Relaxed surfaces of Nb3Al3C (Fd-3m)

Miller indices refer to the conventional cell with roughly a = 11.9 Å. A slab's termination, or an adsorbate's site, needn't be the most stable one. Unless it was free, the lattice is the bulk crystal's, which may come from another functional.

A (111) slab (24 Al, 8 C and 24 Nb atoms), relaxed in r2SCAN with the first 21 atoms held:
56
Lattice="8.3424 0 0 -4.1712 7.2247 0 0 0 26.8881" pbc="T T F"
Al 0 0 11.24
Al 4.171 0 11.24
Al -2.086 3.612 11.24
C 2.086 3.612 11.24
Al 6.257 1.204 12.173
Nb 0.498 2.696 12.499
Nb 3.673 2.696 12.499
Nb 2.086 5.445 12.499
Al 2.086 0.478 12.687
Al -0.628 5.179 12.687
Al 4.8 5.179 12.687
Nb 4.67 0.288 14.202
Nb 7.844 0.288 14.202
Nb 6.257 3.037 14.202
C 0 2.408 14.646
C 4.171 2.408 14.646
Al -2.086 6.021 14.646
C 2.086 6.021 14.646
Nb 2.086 1.78 15.09
Nb 0.498 4.529 15.09
Nb 3.673 4.529 15.09
Al 6.257 1.204 7.47
Nb 0.645 2.781 7.538
Nb 3.526 2.781 7.538
Nb 2.086 5.275 7.538
C 2.086 1.164 7.737
C -0.035 4.837 7.737
C 4.206 4.837 7.737
Nb -2.086 4.226 8.324
Nb -3.64 6.918 8.324
Nb -0.532 6.918 8.324
Al -0.684 2.013 9.719
Al 4.855 2.013 9.719
Al 2.086 6.811 9.719
Nb 2.086 1.778 10.019
Nb 0.497 4.529 10.019
Nb 3.674 4.529 10.019
Al -2.086 6.021 10.328
Al -2.086 4.351 16.625
Al -3.531 6.855 16.625
Al -0.64 6.855 16.625
Nb -0.502 2.119 16.795
Nb 4.673 2.119 16.795
Nb 2.086 6.6 16.795
Al 2.086 3.612 17.134
Al 2.086 1.235 18.085
C 6.257 1.204 18.072
Al 0.027 4.801 18.085
Al 4.144 4.801 18.085
Al -2.086 6.021 19.037
Nb 4.67 0.288 19.154
Nb 7.843 0.288 19.154
Nb 6.257 3.036 19.154
Al 0.673 2.797 19.742
Al 3.498 2.797 19.742
Al 2.086 5.243 19.742

A (111) slab (24 Al, 8 C and 24 Nb atoms), relaxed in r2SCAN with the first 21 atoms held:
56
Lattice="8.3424 0 0 -4.1712 7.2247 0 0 0 27.4699" pbc="T T F"
Nb 2.086 1.78 11.24
Nb 0.498 4.529 11.24
Nb 3.673 4.529 11.24
Al -2.086 4.338 12.755
Al -3.543 6.862 12.755
Al -0.628 6.862 12.755
Nb -0.498 2.12 12.943
Nb 4.67 2.12 12.943
Nb 2.086 6.596 12.943
Al 2.086 3.612 13.268
Al 2.086 1.204 14.202
C 6.257 1.204 14.202
Al 0 4.816 14.202
Al 4.171 4.816 14.202
Al -2.086 6.021 15.135
Nb 4.67 0.288 15.46
Nb 7.844 0.288 15.46
Nb 6.257 3.037 15.46
Al 0.628 2.771 15.648
Al 3.543 2.771 15.648
Al 2.086 5.295 15.648
Al 4.29 0.068 7.405
Al 8.224 0.068 7.405
Al 6.257 3.476 7.405
C 2.086 3.612 7.831
Al 6.257 1.204 8.359
Nb 0.473 2.681 8.637
Nb 3.698 2.681 8.637
Nb 2.086 5.475 8.637
Al 2.086 0.428 8.736
Al -0.672 5.205 8.736
Al 4.843 5.205 8.736
Nb 4.712 0.312 10.429
Nb 7.801 0.312 10.429
Nb 6.257 2.988 10.429
C 0.02 2.42 10.767
C 4.151 2.42 10.767
Al -2.086 6.021 10.766
C 2.086 5.997 10.767
Nb 2.086 0.659 17.12
Nb -0.472 5.089 17.12
Nb 4.643 5.089 17.12
C 0 0 17.581
C 4.171 0 17.581
C -2.086 3.613 17.581
Al 2.086 3.612 17.694
Nb -0.518 2.109 18.078
Nb 4.689 2.109 18.078
Nb 2.086 6.619 18.078
Nb -2.086 4.416 19.536
Nb -3.475 6.823 19.536
Nb -0.696 6.823 19.536
Al 2.086 2.009 19.757
Al 0.697 4.414 19.757
Al 3.474 4.414 19.757
Al 6.257 1.204 20.069

A (110) slab (36 Al, 12 C and 36 Nb atoms), relaxed in r2SCAN with the first 28 atoms held:
84
Lattice="8.3424 0 0 0 11.7979 0 0 0 25.8365" pbc="T T F"
C 0 0 11.561
C 4.171 0 11.561
Nb 2.086 0.77 11.561
Al 0.628 3.394 11.561
Al 3.543 3.394 11.561
Nb 6.257 3.719 11.561
Al 0 5.899 11.561
Al 4.171 5.899 11.561
Nb 2.086 8.079 11.561
Al 4.8 8.404 11.561
Al 7.714 8.404 11.561
Nb 6.257 11.028 11.561
Al 2.086 5.455 13.018
Al 6.257 6.343 13.018
Nb 4.67 1.475 13.148
Nb 7.844 1.475 13.148
Nb 0.498 10.323 13.148
Nb 3.673 10.323 13.148
Al 2.086 2.949 13.647
C 6.257 2.949 13.647
C 2.086 8.848 13.647
Al 6.257 8.848 13.647
Nb 4.67 4.424 14.145
Nb 7.844 4.424 14.145
Nb 0.498 7.374 14.145
Nb 3.673 7.374 14.145
Al 2.086 0.444 14.275
Al 6.257 11.354 14.275
Al 0.684 2.546 7.193
Al 3.487 2.546 7.193
Al 4.855 9.252 7.193
Al 7.659 9.252 7.193
Al 0 0 7.292
Al 4.171 0 7.292
Nb 2.086 5.185 7.518
C 0 5.899 7.524
C 4.171 5.899 7.524
Nb 6.257 6.613 7.518
Nb 6.257 2.095 7.621
Nb 2.086 9.703 7.621
Al 2.086 0.481 8.751
Al 6.257 11.317 8.751
Nb 4.645 4.395 8.921
Nb 7.868 4.395 8.921
Nb 0.474 7.403 8.921
Nb 3.697 7.403 8.921
Al 2.086 2.949 9.402
Al 6.257 8.849 9.402
C 6.257 2.953 9.49
C 2.086 8.845 9.49
Nb 4.709 1.433 10.016
Nb 7.805 1.433 10.016
Nb 0.537 10.365 10.016
Nb 3.634 10.365 10.016
Al 2.086 5.465 10.129
Al 6.257 6.333 10.129
Nb 6.257 2.175 15.72
Nb 2.086 5.161 15.701
C 0 5.899 15.734
C 4.171 5.899 15.734
Nb 6.257 6.637 15.701
Nb 2.086 9.623 15.72
Al 0 0 15.791
Al 4.171 0 15.791
Al 0.679 2.511 15.761
Al 3.492 2.511 15.761
Al 4.85 9.287 15.761
Al 7.664 9.287 15.761
Nb 4.734 4.411 17.275
Nb 7.779 4.411 17.275
Nb 0.563 7.387 17.275
Nb 3.608 7.387 17.275
Al 2.086 0.476 17.523
Al 6.257 11.322 17.523
C 6.257 2.964 17.929
C 2.086 8.834 17.929
Al 2.086 3.081 17.986
Al 6.257 8.717 17.986
Nb 4.645 1.604 18.082
Nb 7.869 1.604 18.082
Nb 0.474 10.193 18.082
Nb 3.698 10.193 18.082
Al 2.086 5.5 18.49
Al 6.257 6.298 18.49

A (211) slab (60 Al, 20 C and 60 Nb atoms), relaxed in r2SCAN with the first 52 atoms held:
140
Lattice="8.3424 0 0 0 20.4346 0 0 0 26.8212" pbc="T T F"
Nb 4.67 1.258 11.29
Nb 7.844 1.258 11.29
Nb 4.67 16.584 11.29
Nb 7.844 16.584 11.29
Al 4.8 8.258 11.365
Al 7.714 8.258 11.365
Al 2.086 15.069 11.481
Nb 2.086 2.961 11.631
Nb 2.086 8.07 11.631
Al 2.086 0 12.206
C 6.257 0 12.206
Al 6.257 5.878 12.206
C 2.086 10.217 12.206
Al 6.257 10.217 12.206
Al 6.257 14.556 12.206
Nb 2.086 12.365 12.782
Nb 2.086 17.473 12.782
Al 2.086 5.365 12.932
Al 4.8 12.177 13.048
Al 7.714 12.177 13.048
Nb 4.67 3.85 13.123
Nb 7.844 3.85 13.123
Nb 4.67 19.176 13.123
Nb 7.844 19.176 13.123
Al 0 6.812 13.411
Al 4.171 6.812 13.411
C 0 17.029 13.411
C 4.171 17.029 13.411
Nb 0.498 9.773 13.698
Nb 3.673 9.773 13.698
Nb 0.498 14.882 13.698
Nb 3.673 14.882 13.698
Al 0.628 1.446 13.773
Al 3.543 1.446 13.773
Al 6.257 8.258 13.889
Nb 6.257 1.258 14.039
Nb 6.257 16.584 14.039
Al 2.086 3.406 14.615
C 6.257 3.406 14.615
Al 2.086 7.745 14.615
C 2.086 13.623 14.615
Al 6.257 13.623 14.615
Al 2.086 19.501 14.615
Nb 6.257 5.553 15.19
Nb 6.257 10.662 15.19
Al 6.257 18.988 15.34
Al 0.628 5.365 15.456
Al 3.543 5.365 15.456
Nb 0.498 12.365 15.531
Nb 3.673 12.365 15.531
Nb 0.498 17.473 15.531
Nb 3.673 17.473 15.531
Al 6.257 19.322 7.266
Al 6.257 3.492 7.519
C 2.086 3.513 7.806
Al 4.821 5.525 8.02
Al 7.692 5.525 8.02
Nb 2.086 5.524 8.155
Al 2.086 18.979 8.153
Nb 2.086 10.385 8.273
C 4.248 10.168 8.508
C 8.266 10.168 8.508
Nb 4.736 12.233 8.477
Nb 7.778 12.233 8.477
Nb 4.634 17.548 8.477
Nb 7.88 17.548 8.477
Al 4.259 20.409 8.568
Al 8.255 20.409 8.568
Al 0.603 14.959 8.692
Al 3.568 14.959 8.692
Nb 0.432 3.061 8.856
Nb 3.739 3.061 8.856
Al 6.257 1.449 8.957
Nb 0.564 8.132 8.95
Nb 3.608 8.132 8.95
Nb 6.257 9.804 9.315
Al 2.086 12.795 9.438
Nb 6.257 14.767 9.397
Al 6.257 6.901 9.646
Al 2.086 0.922 9.744
C 6.257 16.986 9.747
C 2.086 6.825 9.819
Al 2.086 16.953 9.794
Nb 6.257 19.143 10.393
Nb 6.257 3.799 10.465
Al 6.257 12.212 10.624
Al 0.653 18.992 10.628
Al 3.518 18.992 10.628
Nb 0.483 5.539 10.69
Nb 3.689 5.539 10.69
Nb 0.523 10.691 10.73
Nb 3.649 10.691 10.73
C 0.019 3.387 10.974
C 4.152 3.387 10.974
Al 0.053 13.633 10.968
Al 4.118 13.633 10.968
C 0 10.224 15.802
C 4.171 10.224 15.802
Al 0.003 20.375 15.896
Al 4.168 20.375 15.896
Nb 4.674 2.974 16.057
Nb 7.84 2.974 16.057
Nb 4.625 8.055 16.075
Nb 7.889 8.055 16.075
Al 4.833 15.074 16.198
Al 7.68 15.074 16.198
Al 2.086 1.452 16.267
Nb 2.086 9.759 16.439
Nb 2.086 14.922 16.387
Al 6.257 0.918 17.04
C 6.257 6.86 16.991
Al 6.257 12.743 17.096
C 2.086 17.061 17.06
Al 6.257 17.131 17.071
Al 2.086 6.781 17.215
Nb 2.086 3.852 17.504
Nb 2.086 19.247 17.586
Nb 4.781 10.549 17.787
Nb 7.733 10.549 17.787
Nb 4.756 5.562 17.878
Nb 7.758 5.562 17.878
Al 2.086 11.88 18.098
Al 0.157 13.586 18.189
Al 4.014 13.586 18.189
C 0.044 3.53 18.277
C 4.127 3.53 18.277
Nb 0.46 16.499 18.324
Nb 3.711 16.499 18.324
Al 4.795 19.114 18.285
Al 7.719 19.114 18.285
Nb 0.439 1.373 18.445
Nb 3.732 1.373 18.445
Nb 6.257 3.179 18.561
Nb 6.257 8.26 18.567
Al 0.69 8.341 18.746
Al 3.482 8.341 18.746
Al 6.257 15.065 18.676
C 2.086 0.377 19.029
Al 2.086 14.671 19.538
Al 6.257 0.625 19.635

A (100) slab (24 Al, 8 C and 24 Nb atoms), relaxed in r2SCAN:
56
Lattice="8.3424 0 0 0 8.3424 0 0 0 26.5779" pbc="T T F"
Nb 4.771 2.401 7.71
Nb 7.743 5.942 7.71
Al 0.613 0.034 8.146
Al 3.558 8.308 8.146
Nb 6.257 0 8.565
Al 2.175 1.956 8.875
C 6.324 2.14 8.912
C 6.189 6.202 8.912
Al 1.997 6.387 8.875
Al 0.632 4.09 9.178
Al 3.539 4.252 9.178
Nb 6.257 4.171 9.697
Nb 7.895 1.599 10.302
Nb 4.619 6.744 10.302
Nb 4.613 1.542 10.383
Nb 7.9 6.801 10.383
Nb 2.086 0 11.101
Al 2.095 2.731 11.35
Al 2.076 5.611 11.35
C 0.004 0.035 11.82
Al 4.174 4.164 11.778
Al 8.34 4.178 11.778
C 4.167 8.308 11.82
Al 6.264 2.705 12.265
Al 6.249 5.637 12.265
Nb 6.257 0 12.568
Nb 0.515 1.582 13.277
Nb 3.668 1.571 13.301
Nb 0.504 6.772 13.301
Nb 3.656 6.76 13.277
Nb 2.086 4.171 14.01
Al 4.791 4.164 14.313
Al 7.723 4.179 14.313
C 2.12 2.081 14.758
Al 6.264 2.088 14.8
C 2.051 6.261 14.758
Al 6.25 6.254 14.8
Al 7.697 0.01 15.228
Al 4.817 8.333 15.228
Nb 2.086 0 15.477
Nb 0.544 2.528 16.195
Nb 3.627 5.815 16.195
Nb 3.684 2.533 16.276
Nb 0.487 5.809 16.276
Nb 6.257 4.171 16.881
Al 6.176 1.454 17.4
Al 6.338 6.889 17.4
Al 0.13 0.089 17.703
C 4.226 4.104 17.666
C 8.288 4.239 17.666
Al 4.041 8.253 17.703
Nb 2.086 4.171 18.013
Al 2.12 1.472 18.432
Al 2.052 6.87 18.432
Nb 8.027 2.685 18.868
Nb 4.486 5.657 18.868

A (331) slab (48 Al, 16 C and 48 Nb atoms), relaxed in r2SCAN with the first 48 atoms held:
112
Lattice="8.3424 0 0 4.1712 18.1818 0 0 0 26.6066" pbc="T T F"
Nb 2.086 4.992 11.097
Al 6.257 11.385 11.087
Al 0.628 2.438 11.699
Al 3.543 2.438 11.699
Nb 4.67 13.512 11.744
Nb 7.844 13.512 11.744
Nb 6.257 2.122 11.773
Nb 3.673 7.541 12.127
Nb 8.841 7.541 12.127
Al 0 0 12.273
Al 4.171 0 12.273
C 2.086 9.091 12.273
Al 6.257 9.091 12.273
Nb 3.673 10.641 12.42
Nb 8.841 10.641 12.42
Nb 4.67 4.67 12.803
Nb 7.844 4.67 12.803
Al 8.971 15.744 12.848
Al 11.885 15.744 12.848
Nb 6.257 16.06 12.774
Al 6.257 6.797 13.46
Nb 10.428 13.189 13.45
Al 2.086 0.767 13.59
Al 2.086 3.349 13.627
C 6.257 3.349 13.627
C 4.171 12.44 13.627
C 8.342 12.44 13.627
Al 2.086 5.932 13.664
Nb 6.257 11.691 13.803
Al 10.428 18.084 13.794
Al 4.8 9.137 14.405
Al 7.714 9.137 14.405
Nb 4.67 2.028 14.45
Nb 7.844 2.028 14.45
Nb 2.086 8.82 14.48
Nb 4.67 14.24 14.833
Nb 7.844 14.24 14.833
Al 4.171 6.699 14.98
Al 8.342 6.699 14.98
C 6.257 15.789 14.98
Al 10.428 15.789 14.98
Nb 4.67 17.339 15.127
Nb 7.844 17.339 15.127
Nb 6.257 4.577 15.48
Nb 3.673 11.369 15.51
Nb 8.841 11.369 15.51
Al 3.543 4.26 15.555
Al 8.971 4.26 15.555
Nb 3.661 9.49 7.687
Nb 8.853 9.49 7.687
Al 10.428 11.766 7.895
Al 6.257 5.546 8.143
Al 6.257 8.039 8.058
C 2.086 8.181 8.127
Al 2.086 4.753 8.318
Al 6.257 10.686 8.265
Al 3.497 14.019 8.772
Al 9.017 14.019 8.772
Nb 3.608 6.882 9.06
Nb 8.906 6.882 9.06
Nb 6.257 13.503 9.203
Al 2.086 2.509 9.406
C 6.257 2.396 9.456
Nb 4.643 1.027 9.613
Nb 7.87 1.027 9.613
Al 4.152 11.53 9.588
Al 8.362 11.53 9.588
Nb 4.734 3.965 9.747
Nb 7.779 3.965 9.747
Al 4.835 9.05 10.124
Al 7.678 9.05 10.124
Nb 10.428 9.448 10.091
Nb 4.624 16.088 10.276
Nb 7.89 16.088 10.276
Al 2.086 0.075 10.463
Al 10.428 17.361 10.648
Nb 6.257 6.46 10.781
C 4.164 5.75 10.912
C 8.349 5.75 10.912
Al 10.428 12.256 10.892
C 6.257 14.809 10.875
Al 10.428 14.778 10.932
Nb 2.086 1.636 16.123
Al 6.257 7.444 16.245
Al 10.428 13.532 16.245
C 10.428 9.998 16.339
C 4.153 0.905 16.41
C 8.361 0.905 16.41
Al 6.257 10.066 16.414
Nb 6.257 0.272 16.451
Al 2.086 6.468 16.49
Al 6.257 12.627 16.453
Nb 6.257 15.379 17.019
Nb 3.679 8.692 17.237
Nb 8.835 8.692 17.237
Nb 4.82 2.687 17.347
Nb 7.694 2.687 17.347
Al 9.008 15.94 17.256
Al 11.848 15.94 17.256
Nb 4.688 5.769 17.717
Nb 7.826 5.769 17.717
C 6.257 4.248 17.821
Al 4.179 13.414 17.781
Al 8.335 13.414 17.781
Al 2.086 4.147 17.984
Nb 10.428 11.266 17.965
Al 4.842 10.913 18.482
Al 7.672 10.913 18.482
Nb 6.257 8.219 18.734
C 4.191 7.457 18.947
C 8.322 7.457 18.947
Nb 2.086 6.94 19.047

A (311) slab (36 Al, 12 C and 36 Nb atoms), relaxed in r2SCAN with the first 31 atoms held:
84
Lattice="8.3424 0 0 -4.1712 13.8343 0 0 0 26.4749" pbc="T T F"
Nb 0.498 10.512 11.738
Nb 3.673 10.512 11.738
Al 2.086 6.038 11.751
Al 2.086 0.629 11.971
C 6.257 0.629 11.971
Al 0 7.546 11.971
Al 4.171 7.546 11.971
Nb -0.498 4.58 12.203
Nb 4.67 4.58 12.203
Al -2.086 9.053 12.19
Al 2.086 8.675 12.994
Nb -2.086 11.647 13.053
Nb 0.498 13.383 13.092
Nb 3.673 13.383 13.092
Al 0.628 2.326 13.262
Al 3.543 2.326 13.262
Nb 6.257 2.187 13.556
Al 2.086 4.402 13.749
C 6.257 4.402 13.749
C 0 11.319 13.749
C 4.171 11.319 13.749
Nb 6.257 6.617 13.942
Al 0.628 6.478 14.236
Al 3.543 6.478 14.236
Nb -0.498 9.255 14.406
Nb 4.67 9.255 14.406
Nb 2.086 10.991 14.445
Al 2.086 0.129 14.504
Nb -0.498 4.224 15.296
Nb 4.67 4.224 15.296
Al 2.086 13.584 15.308
Al 2.086 12.589 7.314
Al 6.257 1.749 8.169
Al -2.086 12.406 8.232
Al 4.317 0.09 8.435
Al 8.196 0.09 8.435
Nb 0.531 3.116 8.369
Nb 3.64 3.116 8.369
Nb 0.459 11.004 8.79
Nb 3.712 11.004 8.79
Al 2.086 1.134 9.369
Al -0.589 8.456 9.464
Al 4.76 8.456 9.464
Nb 0.577 5.701 9.599
Nb 3.594 5.701 9.599
Nb 6.257 3.945 9.717
C 2.086 10.648 10.141
Nb 2.086 8.451 10.153
Al -2.086 10.624 10.194
C 0.031 3.746 10.262
C 4.14 3.746 10.262
Nb 2.086 12.855 10.458
Al 6.257 6.485 10.65
Al -3.518 12.773 10.659
Al -0.653 12.773 10.659
Nb 4.711 1.692 10.856
Nb 7.802 1.692 10.856
Nb 2.086 3.386 11.017
Al 0 1.216 15.544
Al 4.171 1.216 15.544
C -2.086 8.207 15.554
Al 2.086 2.742 15.723
Al 2.086 8.11 15.7
Nb -0.407 12.091 15.813
Nb 4.579 12.091 15.813
Al 6.257 2.34 16.539
Nb 2.086 5.303 16.554
Nb -0.591 7.035 16.614
Nb 4.762 7.035 16.614
Nb -2.086 9.929 16.847
Al 0.645 9.751 17.032
Al 3.526 9.751 17.032
C -2.086 12.075 17.102
Al 2.086 11.884 17.247
Nb 2.086 0.372 17.308
C 0.047 5.113 17.385
C 4.125 5.113 17.385
Nb 6.257 4.789 17.718
Al 4.893 0.294 17.911
Al 7.621 0.294 17.911
Nb 0.456 2.981 17.895
Nb 3.715 2.981 17.895
C 2.086 2.074 18.641
Al 6.257 2.391 19.144
